Relaxed structures from a DFT study of these cases:
- an N dangling bond (backed by two Si) with added H near the interface of SiO2 on Si3N4 (model 2)
- an N dangling bond (backed by two Si) near the interface of SiO2 on Si3N4 (model 2)

They can include metastable forms and reference structures, such as a clean host or a free molecule. Learned potentials proposed many of the starting structures, and made any amorphous part.

A periodic cell (H16N81O72Si94, charge -1), relaxed in r2SCAN:
263
Lattice="11.3 0 0 0 11.3 0 -0.2279 0.9257 25.4412" pbc="T T T"
O 9.854 2.137 0.077
O 3.119 3.376 0.097
O 10.465 9.24 0.14
Si 1.552 0.624 0.154
H 6.306 5.04 0.394
N 7.24 5.188 0.761
N 2.115 5.888 0.841
O 10.676 6.52 0.804
Si 8.71 1.3 0.89
O 2.926 0.941 1.001
H 7.689 9.023 1.007
H 2.077 8.141 1.13
N 7.013 8.313 1.243
N 0.368 0.107 1.266
N 7.34 2.358 1.342
Si 0.214 9.658 1.326
Si 3.078 2.504 1.467
N 1.796 9.046 1.524
N 9.602 4.223 1.556
Si 7.335 6.638 1.66
Si 7.9 3.96 1.787
H 5.662 0.449 1.907
N 1.588 3.047 2.221
Si 1.796 4.975 2.17
Si 10.219 5.748 2.166
Si 6.004 1.801 2.388
N 9.222 0.864 2.497
N 4.496 2.757 2.476
N 5.898 6.675 2.549
Si 5.879 8.356 2.541
N 8.752 6.514 2.749
Si 10.805 0.191 2.766
N 10.727 9.777 2.845
H 5.268 6.008 2.949
N 4.319 8.901 2.933
Si 2.675 9.297 2.995
N 0.384 5.607 3.065
H 2.767 0.365 3.211
H 10.02 9.165 3.218
N 7.5 4.263 3.49
N 2.785 4.92 3.593
Si 1.119 2.468 3.849
N 2.808 10.853 3.804
Si 3.796 3.546 3.921
Si 8.462 1.245 3.996
N 6.794 1.749 3.967
N 0.276 0.955 4.103
N 6.472 8.939 4.118
Si 8.172 5.683 4.161
N 1.979 8.288 4.215
H 0.991 8.517 4.288
Si 1.234 5.088 4.474
N 2.674 2.416 4.584
Si 4.806 8.8 4.602
Si 6.712 3.346 4.718
N 0.361 3.642 4.891
N 9.19 2.455 5.054
N 5.056 3.769 5.069
N 9.567 5.466 5.207
N 7.032 6.424 5.247
N 4.258 7.22 5.213
N 8.846 11.274 5.189
Si 7.316 8.136 5.347
Si 3.342 11.145 5.438
Si 2.597 7.413 5.519
N 9 8.248 5.536
Si 10.098 3.849 5.598
Si 0.425 0.282 5.759
N 1.76 5.91 5.822
N 4.253 9.792 5.858
N 11.204 9.916 5.932
Si 9.462 9.853 5.954
N 4.28 1.114 6.202
Si 2.846 2.039 6.224
Si 5.542 6.713 6.161
N 1.976 0.51 6.337
Si 9.213 1.278 6.288
N 7.353 3.801 6.276
Si 9.572 6.789 6.378
N 6.259 8.235 6.734
Si 4.868 3.87 6.821
N 10.771 1.164 6.92
N 2.073 8.031 7.086
Si 0.532 8.82 7.141
N 3.193 3.48 7.161
N 11.014 7.227 7.167
Si 5.323 9.587 7.225
N 5.467 5.467 7.319
Si 1.26 6.463 7.33
N 10.186 3.82 7.419
Si 7.219 5.188 7.35
N 8.799 10.04 7.533
N 6.135 11.067 7.511
N 8.207 1.447 7.647
Si 5.029 1.075 7.718
Si 7.299 2.858 7.743
N 8.592 6.186 7.662
N 5.628 2.656 7.84
Si 10.845 2.378 8.124
Si 7.699 11.172 8.133
H 9.038 9.311 8.195
N 1.134 2.652 8.64
Si 2.369 3.803 8.607
Si 9.284 4.841 8.568
N 0.143 9.543 8.615
H 11.113 10.498 8.557
N 1.814 5.482 8.679
N 4.606 9.371 8.732
N 7.719 4.148 8.757
H 4.117 8.488 8.92
N 4.261 0.808 9.292
H 7.707 11.013 9.558
N 10.365 1.909 9.829
N 10.103 5.254 10.02
Si 4.49 10.528 9.954
N 3.221 3.436 10.145
Si 2.199 6.409 10.066
N 3.688 7.277 10.065
Si 0.723 2.169 10.242
Si 0.023 8.841 10.153
H 4.575 6.843 10.283
N 1.352 7.84 10.425
Si 3.571 1.78 10.521
N 9.752 8.126 10.594
H 7.064 8.427 10.593
N 1.947 1.157 10.809
N 3.074 10.076 10.937
Si 9.639 6.518 11.06
Si 2.89 8.407 11.114
N 7.844 1.58 11.234
N 0.22 10.185 11.167
N 5.75 10.717 11.159
N 0.714 3.523 11.264
Si 9.502 1.998 11.368
H 7.232 2.378 11.359
Si 8.269 8.673 11.381
N 8.6 10.344 11.45
Si 2.294 3.983 11.524
Si 10.708 4.517 11.513
N 2.246 5.63 11.599
O 8.059 6.316 11.611
Si 1.71 10.966 11.552
Si 7.281 11.36 11.735
Si 10.139 10.646 12.029
N 4.416 1.621 12.115
N 9.519 3.514 12.184
N 10.722 6.05 12.349
N 10.432 0.996 12.428
O 4.64 5.374 12.42
Si 5.101 11.377 12.598
N 3.243 7.88 12.703
Si 3.262 6.197 12.844
O 7.038 3.939 12.948
O 2.678 3.398 12.974
N 8.17 8.261 13.103
Si 7.809 6.587 13.26
N 1.554 11.226 13.299
Si 5.734 4.765 13.437
H 3.588 8.526 13.395
N 6.635 11.406 13.389
Si 3.926 2.55 13.509
Si 8.576 3.9 13.539
O 4.065 10.525 13.483
N 10.3 10.161 13.675
Si -0.055 11.596 13.82
O 6.372 6.196 13.944
N 8.871 5.501 14.123
Si 10.406 6.286 14.062
O 4.947 3.591 14.255
Si 9.179 9.06 14.277
Si 2.894 11.29 14.318
O 2.892 5.774 14.367
O 3.456 1.491 14.628
O 8.762 2.802 14.728
O 10.087 7.76 14.731
O 0.318 5.696 14.952
Si 6.922 11.008 15.04
O 0.078 0.93 15.274
O 8.166 9.932 15.252
Si 1.816 5.558 15.554
O 5.603 10.32 15.708
O 2.873 10.544 15.744
O 7.133 1.099 15.886
Si 8.274 2.214 16.17
O 1.879 4.058 16.163
Si 4.244 10.143 16.554
O 2.173 6.654 16.691
Si 10.968 0.884 16.846
O 9.42 1.337 16.927
O 4.04 8.59 16.917
O 7.819 3.513 17.058
O 3.025 2.019 17.331
Si 1.785 3.039 17.416
O 9.008 5.961 17.394
O 0.462 2.118 17.498
O 10.674 8.086 17.515
O 0.057 10.716 17.459
Si 2.954 7.667 17.687
Si 7.895 4.884 17.949
O 4.324 11.065 17.874
O 6.402 5.556 18.062
Si 0.24 9.274 18.234
Si 10.102 6.771 18.297
O 1.795 8.687 18.312
Si 3.751 1.141 18.47
O 0.088 5.872 18.738
O 3.943 6.773 18.656
O 1.802 3.88 18.786
O 4.951 2.059 19.038
Si 5.257 5.941 19.182
O 8.48 4.561 19.417
O 2.702 0.819 19.677
Si 0.839 4.793 19.708
O 9.386 7.309 19.652
O 10.841 9.483 19.702
O 4.689 4.561 19.816
O 8.777 2.116 20.101
Si 4.948 3.059 20.316
O 10.925 3.873 20.319
Si 9.321 3.643 20.445
O 6.021 6.737 20.378
Si 9.876 8.515 20.621
O 1.884 5.467 20.741
O 6.441 11.752 20.766
Si 7.483 1.681 20.989
O 6.428 2.943 20.98
Si 2.931 1.139 21.259
O 3.733 2.58 21.308
O 8.537 9.178 21.255
O 10.804 7.933 21.802
O 3.979 11.333 21.84
O 8.891 4.005 21.949
O 1.516 1.094 22.043
Si 5.909 6.5 21.994
Si 2.655 6.029 22.086
Si 5.567 11.305 22.104
O 4.285 6.255 22.19
O 2.107 7.541 22.205
O 8.168 1.311 22.417
O 6.103 9.833 22.362
Si 7.527 9.097 22.545
O 1.094 9.916 22.539
O 6.616 5.18 22.566
O 6.891 7.605 22.719
Si 0.803 8.341 22.69
Si 0.796 11.384 23.129
Si 7.899 4.422 23.17
O 2.155 4.992 23.212
O 5.879 0.913 23.43
O 10.482 11.527 23.39
Si 7.337 1.555 23.795
O 8.375 9.817 23.75
O 7.219 3.15 23.924
O 8.833 5.189 24.228
O 0.504 7.981 24.204
Si 9.354 10.945 24.458
O 1.048 2.809 24.583
Si 1.549 4.372 24.585
O 1.534 11.609 24.553
N 0.118 5.252 24.965
N 8.242 12.198 25.119
Si 9.869 4.675 25.405
Si 0.481 6.921 25.423

A periodic cell (H16N81O72Si94, charge -1), relaxed in r2SCAN:
263
Lattice="11.3 0 0 0 11.3 0 -0.2279 0.9257 25.4412" pbc="T T T"
O 9.778 2.135 0.006
O 10.481 9.287 0.091
Si 1.518 0.771 0.179
O 3.341 3.288 0.152
H 6.244 5.011 0.423
N 1.936 5.287 0.552
H 2.414 8.989 0.669
N 7.177 5.165 0.787
O 10.671 6.566 0.79
Si 8.698 1.285 0.883
O 2.934 0.851 1.038
H 7.681 8.996 0.96
N 0.32 0.179 1.242
N 7.01 8.293 1.228
Si 0.235 9.727 1.265
N 7.332 2.33 1.357
Si 3.18 2.404 1.474
N 9.576 4.223 1.476
N 1.824 9.109 1.483
Si 7.315 6.618 1.66
Si 7.884 3.94 1.774
H 5.723 0.382 1.96
Si 1.744 4.743 2.113
Si 10.205 5.721 2.11
N 1.624 2.923 2.224
Si 6.037 1.745 2.429
N 9.225 0.853 2.499
N 4.532 2.66 2.546
Si 5.894 8.364 2.535
N 5.891 6.684 2.565
N 8.755 6.494 2.728
Si 10.813 0.195 2.763
N 10.805 9.771 2.813
N 4.334 8.925 2.915
N 0.414 5.552 2.96
H 5.27 6.026 2.992
Si 2.687 9.314 2.975
H 2.782 0.363 3.221
H 10.123 9.128 3.184
N 7.516 4.245 3.489
N 2.793 4.871 3.501
N 2.825 10.855 3.82
Si 1.137 2.426 3.867
Si 3.813 3.511 3.926
Si 8.486 1.238 4.006
N 6.822 1.73 4.002
N 0.285 0.931 4.121
Si 8.187 5.67 4.149
N 6.487 8.947 4.11
N 1.979 8.29 4.174
H 1.004 8.562 4.291
Si 1.258 5.085 4.408
N 2.678 2.416 4.618
Si 4.82 8.812 4.59
Si 6.725 3.338 4.722
N 0.37 3.649 4.847
N 9.219 2.447 5.059
N 5.066 3.77 5.073
N 9.589 5.463 5.188
N 7.048 6.42 5.231
N 4.273 7.22 5.182
N 8.87 11.267 5.195
Si 7.33 8.133 5.335
Si 3.358 11.143 5.449
Si 2.61 7.417 5.477
N 9.015 8.243 5.528
Si 10.122 3.846 5.585
Si 0.44 0.265 5.773
N 1.78 5.905 5.763
N 4.269 9.788 5.858
N 11.22 9.9 5.931
Si 9.477 9.844 5.957
Si 5.553 6.709 6.141
N 4.294 1.11 6.215
Si 9.235 1.273 6.293
Si 2.858 2.029 6.251
N 7.37 3.799 6.274
N 1.99 0.497 6.355
Si 9.588 6.781 6.363
N 6.27 8.229 6.721
Si 4.883 3.866 6.825
N 10.79 1.153 6.931
N 11.037 7.205 7.146
N 2.091 8.015 7.051
Si 0.548 8.799 7.133
N 3.212 3.475 7.173
Si 5.34 9.579 7.224
Si 7.234 5.186 7.346
N 5.482 5.468 7.309
Si 1.286 6.442 7.29
N 10.209 3.818 7.41
N 8.815 10.03 7.535
N 6.152 11.061 7.515
N 8.224 1.442 7.647
N 8.61 6.183 7.649
Si 5.049 1.071 7.726
Si 7.318 2.855 7.742
N 5.647 2.653 7.844
Si 10.859 2.375 8.126
Si 7.717 11.167 8.134
H 9.048 9.3 8.198
H 11.129 10.479 8.54
N 1.147 2.649 8.643
Si 2.383 3.8 8.613
Si 9.305 4.841 8.56
N 0.159 9.525 8.606
N 1.833 5.48 8.657
N 4.62 9.366 8.731
N 7.739 4.149 8.752
H 4.132 8.482 8.921
N 4.274 0.804 9.295
H 7.724 11.01 9.559
N 10.374 1.909 9.829
N 10.117 5.254 10.015
Si 4.5 10.522 9.955
N 3.231 3.433 10.149
Si 2.206 6.406 10.054
N 3.696 7.273 10.062
Si 0.031 8.835 10.149
Si 0.732 2.165 10.245
H 4.58 6.837 10.284
N 1.359 7.834 10.419
Si 3.581 1.775 10.524
N 9.758 8.124 10.588
H 7.072 8.428 10.587
N 1.957 1.152 10.808
N 3.082 10.069 10.934
Si 9.646 6.516 11.056
Si 2.895 8.401 11.112
N 7.851 1.576 11.234
N 0.227 10.181 11.161
N 5.758 10.712 11.16
N 0.72 3.518 11.267
Si 9.509 1.996 11.368
H 7.24 2.375 11.362
Si 8.277 8.671 11.377
N 8.608 10.342 11.45
Si 2.301 3.979 11.526
Si 10.716 4.516 11.513
N 2.248 5.626 11.591
O 8.065 6.317 11.604
Si 1.718 10.961 11.55
Si 7.289 11.357 11.737
Si 10.148 10.643 12.027
N 4.424 1.618 12.116
N 9.524 3.513 12.182
N 10.724 6.05 12.348
N 10.441 0.993 12.427
O 4.635 5.371 12.423
Si 5.108 11.373 12.599
N 3.238 7.874 12.704
Si 3.254 6.192 12.846
O 7.039 3.941 12.939
O 2.684 3.394 12.976
N 8.176 8.26 13.099
Si 7.811 6.586 13.254
N 1.56 11.223 13.297
Si 5.736 4.765 13.435
H 3.586 8.52 13.395
N 6.641 11.404 13.389
Si 3.933 2.547 13.511
Si 8.576 3.899 13.535
O 4.07 10.521 13.48
N 10.308 10.157 13.673
Si -0.048 11.592 13.823
O 6.373 6.198 13.936
N 8.869 5.5 14.119
Si 10.404 6.285 14.062
O 4.954 3.589 14.255
Si 9.182 9.059 14.276
Si 2.9 11.286 14.317
O 2.88 5.764 14.367
O 3.464 1.486 14.629
O 8.758 2.8 14.722
O 10.087 7.758 14.735
O 0.31 5.687 14.949
Si 6.924 11.007 15.042
O 8.17 9.933 15.25
O 0.086 0.921 15.279
Si 1.805 5.571 15.563
O 5.606 10.317 15.708
O 2.876 10.538 15.741
O 7.128 1.101 15.884
Si 8.272 2.215 16.167
O 1.866 4.09 16.213
Si 4.247 10.15 16.558
O 2.15 6.697 16.67
Si 10.965 0.883 16.85
O 9.415 1.328 16.917
O 4.043 8.602 16.94
O 7.826 3.515 17.053
O 3.004 2.038 17.337
O 9.014 5.956 17.446
O 0.443 2.125 17.504
Si 1.762 3.055 17.452
O 0.047 10.713 17.469
O 10.668 8.076 17.556
Si 2.942 7.679 17.688
O 4.324 11.089 17.864
Si 7.885 4.875 17.963
O 6.388 5.544 18.047
O 1.79 8.699 18.324
Si 0.233 9.277 18.255
Si 10.105 6.764 18.355
Si 3.74 1.157 18.466
O 3.916 6.753 18.638
O 1.768 3.864 18.842
O 0.092 5.873 18.81
O 4.936 2.08 19.032
Si 5.245 5.944 19.166
O 8.434 4.532 19.439
O 2.69 0.824 19.668
O 9.395 7.311 19.712
O 10.84 9.494 19.725
O 4.686 4.575 19.83
Si 0.812 4.771 19.785
O 8.741 2.082 20.125
Si 4.929 3.068 20.32
O 6.017 6.768 20.335
O 10.873 3.857 20.356
Si 9.27 3.616 20.474
Si 9.848 8.557 20.648
O 6.378 11.731 20.777
O 1.843 5.404 20.854
Si 7.437 1.649 21.002
O 6.402 2.922 20.988
O 8.484 9.231 21.217
Si 2.899 1.157 21.251
O 3.715 2.584 21.304
O 3.915 11.328 21.849
O 10.725 8.054 21.903
O 1.468 1.157 22.009
O 8.804 3.972 21.97
Si 5.876 6.536 21.95
Si 2.629 6.102 22.135
O 4.252 6.393 22.14
O 2.038 7.613 22.109
Si 5.504 11.274 22.112
O 8.097 1.275 22.438
O 6.046 9.8 22.361
O 6.491 5.161 22.499
Si 7.498 9.104 22.523
O 1.102 9.995 22.585
O 6.911 7.59 22.682
Si 0.791 8.422 22.701
Si 7.746 4.389 23.138
Si 0.748 11.474 23.114
O 10.428 11.573 23.345
O 2.253 5.204 23.394
O 5.812 12.149 23.46
O 8.352 9.822 23.73
Si 7.255 1.526 23.81
O 7.073 3.116 23.897
O 8.591 5.187 24.231
O 0.607 8.054 24.242
Si 9.323 10.969 24.425
O 1.458 11.769 24.538
N -0.112 5.298 24.654
O 1.09 3.061 24.786
Si 1.635 4.691 24.837
N 8.195 12.183 25.123
Si 9.756 4.676 25.274
Si 0.297 6.852 25.27

A periodic cell (H16N81O72Si94, charge +1), relaxed in r2SCAN:
263
Lattice="11.3 0 0 0 11.3 0 -0.2279 0.9257 25.4412" pbc="T T T"
O 9.788 2.122 0.09
O 10.52 9.31 0.051
Si 1.521 0.764 0.17
O 3.435 3.352 0.296
N 1.389 4.849 0.346
H 6.234 4.972 0.394
H 2.458 9.172 0.653
N 7.161 5.127 0.775
O 10.578 6.669 0.834
O 2.98 0.85 0.927
Si 8.664 1.244 0.922
H 7.617 8.954 0.888
N 0.33 0.198 1.244
N 6.949 8.264 1.188
Si 0.25 9.741 1.246
N 7.302 2.295 1.389
N 9.517 4.232 1.547
N 1.84 9.118 1.455
Si 3.192 2.32 1.56
Si 7.24 6.599 1.648
Si 7.802 3.914 1.825
H 5.716 0.326 2
Si 1.529 4.497 2.123
N 1.554 2.753 2.223
Si 10.107 5.752 2.151
N 9.205 0.827 2.524
Si 6.022 1.683 2.487
N 5.79 6.672 2.502
Si 5.86 8.364 2.523
N 4.514 2.594 2.608
N 8.673 6.498 2.743
Si 10.793 0.181 2.771
N 10.812 9.761 2.783
N 0.35 5.506 2.895
N 4.324 8.96 2.936
Si 2.676 9.308 2.982
H 5.279 6.058 3.106
H 10.148 9.115 3.178
N 2.704 4.796 3.366
N 7.458 4.232 3.508
H 2.049 0.182 3.614
N 2.802 10.849 3.827
Si 1.093 2.385 3.936
Si 8.468 1.206 4.047
N 6.805 1.708 4.041
Si 3.784 3.49 3.952
N 0.276 0.882 4.145
N 1.947 8.21 4.109
N 6.489 8.923 4.084
Si 8.14 5.652 4.176
H 0.984 8.504 4.265
Si 1.22 5.08 4.384
Si 4.831 8.798 4.602
N 2.628 2.449 4.665
Si 6.69 3.321 4.758
N 0.31 3.653 4.806
N 9.204 2.42 5.072
N 5.032 3.782 5.083
N 9.566 5.45 5.17
N 7.008 6.416 5.21
N 4.267 7.198 5.158
N 8.861 11.242 5.215
Si 7.321 8.118 5.325
Si 2.603 7.399 5.449
N 9.004 8.221 5.525
Si 3.356 11.125 5.459
Si 10.076 3.832 5.604
N 1.794 5.865 5.725
Si 0.416 0.223 5.829
N 4.274 9.778 5.853
N 11.205 9.864 5.935
Si 9.46 9.816 5.982
Si 5.539 6.699 6.149
N 4.279 1.103 6.218
N 1.979 0.475 6.349
Si 9.221 1.249 6.322
Si 2.842 2.012 6.293
N 7.361 3.793 6.285
Si 9.573 6.762 6.367
N 6.254 8.222 6.701
N 10.779 1.138 6.948
Si 4.858 3.862 6.852
N 2.084 7.982 7.014
N 11.043 7.157 7.116
Si 0.539 8.756 7.134
N 3.198 3.464 7.189
Si 5.34 9.576 7.232
N 5.469 5.462 7.317
Si 1.294 6.402 7.273
N 10.194 3.805 7.409
Si 7.215 5.168 7.389
N 6.152 11.06 7.49
N 8.593 6.166 7.645
N 8.801 10.011 7.553
Si 5.042 1.059 7.735
N 8.215 1.43 7.669
N 5.639 2.646 7.838
Si 7.31 2.841 7.761
Si 10.851 2.367 8.15
H 9.079 9.319 8.239
Si 7.702 11.15 8.152
H 11.149 10.446 8.543
N 1.146 2.628 8.639
Si 2.376 3.784 8.636
Si 9.3 4.835 8.577
N 1.837 5.467 8.647
N 0.143 9.48 8.599
N 4.636 9.358 8.736
N 7.731 4.137 8.767
H 4.17 8.461 8.943
N 4.28 0.793 9.297
H 7.695 10.986 9.573
N 10.371 1.907 9.83
N 10.117 5.25 10.015
N 3.705 7.262 10.043
Si 4.51 10.512 9.969
Si 2.214 6.396 10.052
N 3.236 3.42 10.152
Si 0.033 8.815 10.161
Si 0.733 2.149 10.256
H 4.582 6.819 10.287
N 1.369 7.823 10.413
Si 3.587 1.764 10.536
N 9.759 8.114 10.589
H 7.078 8.419 10.589
N 1.962 1.139 10.808
N 3.087 10.059 10.928
Si 9.645 6.509 11.066
Si 2.906 8.389 11.106
N 0.233 10.174 11.15
N 7.852 1.574 11.232
N 5.765 10.707 11.168
N 0.728 3.518 11.253
Si 9.508 1.994 11.378
H 7.244 2.37 11.395
Si 8.278 8.668 11.383
N 8.615 10.34 11.441
Si 2.308 3.973 11.533
Si 10.723 4.511 11.519
N 2.264 5.62 11.585
O 8.068 6.306 11.611
Si 1.725 10.947 11.554
Si 7.297 11.354 11.747
Si 10.156 10.64 12.022
N 4.428 1.611 12.121
N 9.531 3.511 12.184
N 10.734 6.045 12.348
N 10.459 0.991 12.415
O 4.651 5.353 12.415
Si 5.117 11.367 12.61
N 3.266 7.866 12.69
Si 3.279 6.186 12.838
O 2.684 3.385 12.981
O 7.052 3.927 12.954
N 8.182 8.256 13.101
Si 7.815 6.583 13.262
N 1.568 11.208 13.298
Si 5.746 4.754 13.439
H 3.617 8.515 13.378
N 6.653 11.404 13.395
Si 3.936 2.541 13.518
Si 8.59 3.899 13.543
O 4.078 10.512 13.486
N 10.311 10.159 13.667
Si -0.039 11.588 13.82
O 6.378 6.189 13.941
N 8.881 5.501 14.125
Si 10.415 6.287 14.065
O 4.957 3.582 14.259
Si 9.192 9.057 14.277
Si 2.906 11.276 14.321
O 2.902 5.77 14.361
O 3.464 1.478 14.632
O 8.79 2.798 14.726
O 10.1 7.76 14.736
O 0.328 5.697 14.95
Si 6.945 11.007 15.047
O 0.098 0.923 15.275
O 8.186 9.931 15.255
Si 1.826 5.579 15.551
O 5.623 10.325 15.711
O 2.889 10.537 15.753
O 7.161 1.098 15.892
Si 8.301 2.214 16.167
O 1.89 4.096 16.198
Si 4.268 10.156 16.558
O 2.175 6.695 16.674
Si 10.994 0.895 16.848
O 9.448 1.351 16.939
O 4.072 8.608 16.949
O 7.847 3.518 17.051
O 3.063 2.069 17.334
Si 1.804 3.064 17.431
O 9.036 5.969 17.439
O 0.495 2.123 17.505
O 0.077 10.728 17.476
O 10.683 8.098 17.557
Si 2.966 7.685 17.679
Si 7.908 4.882 17.941
O 4.352 11.096 17.869
O 6.412 5.551 18.035
Si 0.266 9.291 18.244
Si 10.122 6.783 18.339
O 1.814 8.699 18.331
Si 3.784 1.172 18.454
O 3.935 6.765 18.654
O 1.811 3.886 18.826
O 0.111 5.897 18.81
O 4.978 2.089 19.047
Si 5.274 5.959 19.145
O 8.459 4.545 19.427
O 2.726 0.852 19.662
Si 0.836 4.779 19.744
O 9.414 7.322 19.711
O 10.882 9.501 19.733
O 4.721 4.601 19.847
O 8.768 2.09 20.125
Si 4.964 3.09 20.317
O 10.912 3.861 20.34
O 6.059 6.78 20.319
Si 9.307 3.625 20.437
Si 9.864 8.578 20.622
O 6.398 11.753 20.789
O 1.857 5.417 20.852
Si 7.461 1.668 20.995
O 6.433 2.948 21.011
Si 2.928 1.194 21.232
O 8.515 9.266 21.213
O 3.745 2.619 21.313
Si 5.936 6.559 21.924
O 10.746 8.068 21.901
O 3.926 11.365 21.869
O 1.488 1.211 21.993
O 8.87 3.998 21.95
Si 2.696 6.121 22.061
O 4.303 6.398 22.135
O 2.078 7.615 22.148
Si 5.517 11.319 22.122
O 8.12 1.304 22.442
O 6.069 9.85 22.401
O 6.56 5.206 22.529
Si 7.518 9.144 22.506
O 1.139 10.037 22.542
Si 0.825 8.476 22.625
O 6.942 7.627 22.666
Si 7.821 4.409 23.107
Si 0.753 11.517 23.062
O 10.438 11.598 23.31
O 2.339 5.202 23.364
O 5.822 0.924 23.46
O 8.387 9.828 23.728
Si 7.277 1.566 23.804
O 7.166 3.167 23.928
O 8.747 5.199 24.192
O 0.634 8.137 24.216
Si 9.339 10.992 24.399
O 1.441 11.801 24.505
Si 1.936 4.533 24.743
O 1.147 3.101 24.75
N -0.175 5.411 24.821
N 8.207 12.194 25.118
Si 0.079 7.057 25.195
Si 9.658 4.646 25.415
